Relaxed point defects in SnNbO4 (Cm)

Each is one defect in a periodic cell, named by the atoms that it adds and removes. Nearby atoms may have rearranged, and its site needn't be the most stable one. Unless it was free, the lattice is the bulk crystal's, which may come from another functional.

One interstitial Li atom (LiNb12O48Sn12, charge +1), loosely relaxed in r2SCAN:
73
Lattice="6.3296 -5.7474 6.2455 6.3296 5.7474 6.2455 -6.8898 -5.7474 6.2954" pbc="T T T"
O 1.142 -1.944 2.921
Nb 1.729 -0.046 3.078
Sn -1.114 -1.92 3.186
O 3.547 -0.072 3.778
O 1.621 -3.829 5.114
O 1.531 -0.029 5.119
O -0.978 -1.878 5.221
O -2.847 -3.834 5.794
O 3.735 -1.913 5.819
O 3.272 1.913 5.77
Nb 3.52 -3.835 6.04
Nb 3.492 -0.008 6.025
Sn -0.259 -3.833 6.199
Sn 6.42 1.911 6.34
Sn -0.38 -0.09 6.353
O 4.772 -3.832 7.539
O 4.725 0.154 7.527
O 4.726 3.68 7.526
O -1.908 -5.817 7.567
O -4.466 -5.687 7.608
O 2.193 -3.839 7.611
O -1.906 -1.854 7.566
O 2.201 -0.094 7.612
O 7.47 0.026 9.169
Nb 1.454 -7.657 9.335
O 5.89 -5.758 9.335
O 0.87 -5.745 9.263
O -0.694 -3.836 9.321
O 0.868 -1.926 9.261
O 5.889 -1.908 9.338
Nb 8.059 -1.871 9.325
Nb 1.453 -0.014 9.335
Nb 1.484 -3.835 9.363
O 7.54 -3.832 9.36
Sn 5.215 0.003 9.433
Nb 8.062 1.915 9.362
Sn -1.384 -5.722 9.471
Sn 5.239 -3.833 9.459
Sn -1.383 -1.949 9.47
O -0.742 -7.64 9.635
O 5.875 1.915 9.609
O 3.273 -7.68 10.048
O 9.877 -1.851 10.023
O 3.272 0.013 10.047
O 9.908 1.911 10.041
O 3.307 -3.835 10.079
O 1.332 -7.644 11.396
O 1.312 -3.835 11.425
Li 7.689 -3.833 11.434
O 7.863 -1.888 11.365
O 1.331 -0.033 11.395
O -1.236 -9.582 11.525
O -1.327 -5.539 11.504
O 5.567 -3.835 11.465
O -1.328 -2.135 11.503
O 5.352 -0.041 11.467
O 3.551 -5.732 12.027
O 3.552 -1.936 12.026
O 10.064 -0.008 12.065
Nb 3.183 -7.669 12.286
Nb 3.187 -3.834 12.349
Nb 9.822 -1.915 12.269
Nb 3.182 0.002 12.286
Sn -0.536 -7.651 12.473
Sn -0.538 -0.021 12.471
Sn 5.949 -1.829 12.599
O 4.542 -3.832 13.802
O 1.865 -7.722 13.855
O 2.001 -3.835 13.898
O 8.531 -1.839 13.859
O 7.173 -3.836 15.45
Sn 4.967 -3.835 15.731
O 5.587 -5.778 15.883
